Relaxed structures from a DFT study of CCHCO adsorbed on Ir(111)

They can include metastable forms and reference structures, such as a clean host or a free molecule. Learned potentials proposed many of the starting structures, and made any amorphous part.

A slab (C3HIr96O), relaxed in rev-vdW-DF2 with the first 64 atoms held:
101
Lattice="10.9144 0 0 -5.4572 9.4522 0 0 0 27.5" pbc="T T F"
Ir 1.364 0.788 6
Ir 4.093 0.788 6
Ir 6.822 0.788 6
Ir 9.55 0.788 6
Ir 0 3.151 6
Ir 2.729 3.151 6
Ir 5.457 3.151 6
Ir 8.186 3.151 6
Ir -1.364 5.514 6
Ir 1.364 5.514 6
Ir 4.093 5.514 6
Ir 6.822 5.514 6
Ir -2.729 7.877 6
Ir 0 7.877 6
Ir 2.729 7.877 6
Ir 5.457 7.877 6
Ir 0 0 8.228
Ir 2.729 0 8.228
Ir 5.457 0 8.228
Ir 8.186 0 8.228
Ir -1.364 2.363 8.228
Ir 1.364 2.363 8.228
Ir 4.093 2.363 8.228
Ir 6.822 2.363 8.228
Ir -2.729 4.726 8.228
Ir 0 4.726 8.228
Ir 2.729 4.726 8.228
Ir 5.457 4.726 8.228
Ir -4.093 7.089 8.228
Ir -1.364 7.089 8.228
Ir 1.364 7.089 8.228
Ir 4.093 7.089 8.228
Ir 0 1.575 10.456
Ir 2.729 1.575 10.456
Ir 5.457 1.575 10.456
Ir 8.186 1.575 10.456
Ir -1.364 3.938 10.456
Ir 1.364 3.938 10.456
Ir 4.093 3.938 10.456
Ir 6.822 3.938 10.456
Ir -2.729 6.301 10.456
Ir 0 6.301 10.456
Ir 2.729 6.301 10.456
Ir 5.457 6.301 10.456
Ir -4.093 8.665 10.456
Ir -1.364 8.665 10.456
Ir 1.364 8.665 10.456
Ir 4.093 8.665 10.456
Ir 1.364 0.788 12.684
Ir 4.093 0.788 12.684
Ir 6.822 0.788 12.684
Ir 9.55 0.788 12.684
Ir 0 3.151 12.684
Ir 2.729 3.151 12.684
Ir 5.457 3.151 12.684
Ir 8.186 3.151 12.684
Ir -1.364 5.514 12.684
Ir 1.364 5.514 12.684
Ir 4.093 5.514 12.684
Ir 6.822 5.514 12.684
Ir -2.729 7.877 12.684
Ir 0 7.877 12.684
Ir 2.729 7.877 12.684
Ir 5.457 7.877 12.684
Ir -1.353 2.365 14.896
Ir 1.381 2.375 14.914
Ir 4.089 2.356 14.882
Ir 6.825 2.362 14.896
Ir -2.728 4.724 14.906
Ir 0.021 4.725 14.909
Ir 2.737 4.724 14.882
Ir 5.456 4.735 14.909
Ir -1.366 7.079 14.901
Ir 1.37 7.083 14.91
Ir 4.103 7.077 14.922
Ir 6.814 7.08 14.895
Ir -5.455 9.448 14.903
Ir -2.734 9.446 14.898
Ir 0 9.446 14.901
Ir 2.735 9.446 14.895
Ir 2.74 1.515 17.078
Ir 0.018 1.586 17.084
Ir 5.472 1.551 17.085
Ir 8.204 1.573 17.077
Ir -1.339 3.929 17.086
Ir 4.195 3.852 17.11
Ir 6.856 3.917 17.088
Ir -2.74 6.293 17.084
Ir -0.036 6.316 17.078
Ir 2.707 6.375 17.121
Ir -4.091 8.652 17.078
Ir -1.36 8.651 17.08
Ir 1.365 8.679 17.076
Ir 4.106 8.701 17.081
Ir 1.357 3.92 17.214
Ir 5.466 6.288 17.254
C 2.866 4.673 18.329
C 3.217 5.773 19.174
C 4.676 6.169 19.184
H 2.593 6.118 20.006
O 5.299 6.509 20.155

A slab (C3HIr96O), relaxed in rev-vdW-DF2 with the first 64 atoms held:
101
Lattice="10.9144 0 0 -5.4572 9.4522 0 0 0 27.5" pbc="T T F"
Ir 1.364 0.788 6
Ir 4.093 0.788 6
Ir 6.822 0.788 6
Ir 9.55 0.788 6
Ir 0 3.151 6
Ir 2.729 3.151 6
Ir 5.457 3.151 6
Ir 8.186 3.151 6
Ir -1.364 5.514 6
Ir 1.364 5.514 6
Ir 4.093 5.514 6
Ir 6.822 5.514 6
Ir -2.729 7.877 6
Ir 0 7.877 6
Ir 2.729 7.877 6
Ir 5.457 7.877 6
Ir 0 0 8.228
Ir 2.729 0 8.228
Ir 5.457 0 8.228
Ir 8.186 0 8.228
Ir -1.364 2.363 8.228
Ir 1.364 2.363 8.228
Ir 4.093 2.363 8.228
Ir 6.822 2.363 8.228
Ir -2.729 4.726 8.228
Ir 0 4.726 8.228
Ir 2.729 4.726 8.228
Ir 5.457 4.726 8.228
Ir -4.093 7.089 8.228
Ir -1.364 7.089 8.228
Ir 1.364 7.089 8.228
Ir 4.093 7.089 8.228
Ir 0 1.575 10.456
Ir 2.729 1.575 10.456
Ir 5.457 1.575 10.456
Ir 8.186 1.575 10.456
Ir -1.364 3.938 10.456
Ir 1.364 3.938 10.456
Ir 4.093 3.938 10.456
Ir 6.822 3.938 10.456
Ir -2.729 6.301 10.456
Ir 0 6.301 10.456
Ir 2.729 6.301 10.456
Ir 5.457 6.301 10.456
Ir -4.093 8.665 10.456
Ir -1.364 8.665 10.456
Ir 1.364 8.665 10.456
Ir 4.093 8.665 10.456
Ir 1.364 0.788 12.684
Ir 4.093 0.788 12.684
Ir 6.822 0.788 12.684
Ir 9.55 0.788 12.684
Ir 0 3.151 12.684
Ir 2.729 3.151 12.684
Ir 5.457 3.151 12.684
Ir 8.186 3.151 12.684
Ir -1.364 5.514 12.684
Ir 1.364 5.514 12.684
Ir 4.093 5.514 12.684
Ir 6.822 5.514 12.684
Ir -2.729 7.877 12.684
Ir 0 7.877 12.684
Ir 2.729 7.877 12.684
Ir 5.457 7.877 12.684
Ir 0.002 0.016 14.905
Ir -1.352 2.362 14.912
Ir 1.365 2.362 14.902
Ir 4.095 2.361 14.897
Ir 6.83 2.361 14.895
Ir -2.718 4.724 14.908
Ir 0.013 4.724 14.909
Ir 2.735 4.733 14.873
Ir 5.46 4.729 14.898
Ir -4.088 7.091 14.905
Ir -1.352 7.07 14.905
Ir 1.359 7.074 14.906
Ir 4.087 7.093 14.902
Ir -2.729 9.445 14.906
Ir 0.001 9.437 14.895
Ir 2.732 9.448 14.906
Ir 2.794 1.527 17.083
Ir 8.148 1.539 17.087
Ir 5.47 1.56 17.076
Ir 1.46 3.896 17.127
Ir 4.098 3.938 17.075
Ir 6.799 3.93 17.073
Ir -1.467 3.959 17.147
Ir -2.759 6.314 17.073
Ir 2.736 6.283 17.074
Ir 5.451 6.302 17.079
Ir -1.351 8.643 17.085
Ir 1.361 8.639 17.082
Ir -4.104 8.675 17.085
Ir 4.102 8.672 17.079
Ir 0.012 1.552 17.236
Ir 0.001 6.277 17.253
C 0.093 3.21 18.386
C -0.696 4.087 19.188
C -0.278 5.545 19.189
H -1.323 3.743 20.02
O -0.228 6.253 20.159

A slab (C3HIr96O), relaxed in rev-vdW-DF2 with the first 64 atoms held:
101
Lattice="10.9144 0 0 -5.4572 9.4522 0 0 0 27.5" pbc="T T F"
Ir 1.364 0.788 6
Ir 4.093 0.788 6
Ir 6.822 0.788 6
Ir 9.55 0.788 6
Ir 0 3.151 6
Ir 2.729 3.151 6
Ir 5.457 3.151 6
Ir 8.186 3.151 6
Ir -1.364 5.514 6
Ir 1.364 5.514 6
Ir 4.093 5.514 6
Ir 6.822 5.514 6
Ir -2.729 7.877 6
Ir 0 7.877 6
Ir 2.729 7.877 6
Ir 5.457 7.877 6
Ir 0 0 8.228
Ir 2.729 0 8.228
Ir 5.457 0 8.228
Ir 8.186 0 8.228
Ir -1.364 2.363 8.228
Ir 1.364 2.363 8.228
Ir 4.093 2.363 8.228
Ir 6.822 2.363 8.228
Ir -2.729 4.726 8.228
Ir 0 4.726 8.228
Ir 2.729 4.726 8.228
Ir 5.457 4.726 8.228
Ir -4.093 7.089 8.228
Ir -1.364 7.089 8.228
Ir 1.364 7.089 8.228
Ir 4.093 7.089 8.228
Ir 0 1.575 10.456
Ir 2.729 1.575 10.456
Ir 5.457 1.575 10.456
Ir 8.186 1.575 10.456
Ir -1.364 3.938 10.456
Ir 1.364 3.938 10.456
Ir 4.093 3.938 10.456
Ir 6.822 3.938 10.456
Ir -2.729 6.301 10.456
Ir 0 6.301 10.456
Ir 2.729 6.301 10.456
Ir 5.457 6.301 10.456
Ir -4.093 8.665 10.456
Ir -1.364 8.665 10.456
Ir 1.364 8.665 10.456
Ir 4.093 8.665 10.456
Ir 1.364 0.788 12.684
Ir 4.093 0.788 12.684
Ir 6.822 0.788 12.684
Ir 9.55 0.788 12.684
Ir 0 3.151 12.684
Ir 2.729 3.151 12.684
Ir 5.457 3.151 12.684
Ir 8.186 3.151 12.684
Ir -1.364 5.514 12.684
Ir 1.364 5.514 12.684
Ir 4.093 5.514 12.684
Ir 6.822 5.514 12.684
Ir -2.729 7.877 12.684
Ir 0 7.877 12.684
Ir 2.729 7.877 12.684
Ir 5.457 7.877 12.684
Ir 1.393 2.35 14.931
Ir -1.359 2.361 14.895
Ir 4.086 2.355 14.924
Ir 6.815 2.363 14.892
Ir 0.008 4.722 14.899
Ir 2.74 4.727 14.895
Ir 5.472 4.737 14.913
Ir 8.185 4.725 14.881
Ir -4.086 7.081 14.875
Ir -1.368 7.09 14.903
Ir 1.369 7.086 14.904
Ir 4.115 7.085 14.91
Ir -5.451 9.448 14.903
Ir -2.724 9.444 14.899
Ir -0.012 9.442 14.896
Ir 2.724 9.443 14.898
Ir -0.02 1.595 17.069
Ir 5.491 1.571 17.07
Ir 8.194 1.567 17.078
Ir -1.354 3.921 17.085
Ir 6.838 3.885 17.075
Ir 1.378 3.951 17.081
Ir 4.115 3.963 17.082
Ir -2.627 6.227 17.13
Ir 0.033 6.285 17.089
Ir 2.755 6.294 17.088
Ir -4.159 8.72 17.095
Ir 1.353 8.661 17.086
Ir 4.052 8.68 17.072
Ir 2.761 1.621 17.168
Ir 5.457 6.279 17.23
Ir -1.335 8.632 17.198
C -3.939 7.036 18.366
C -2.604 9.082 18.766
O 2.879 0.859 19.182
C -3.71 8.201 19.181
H -4.386 8.531 19.975
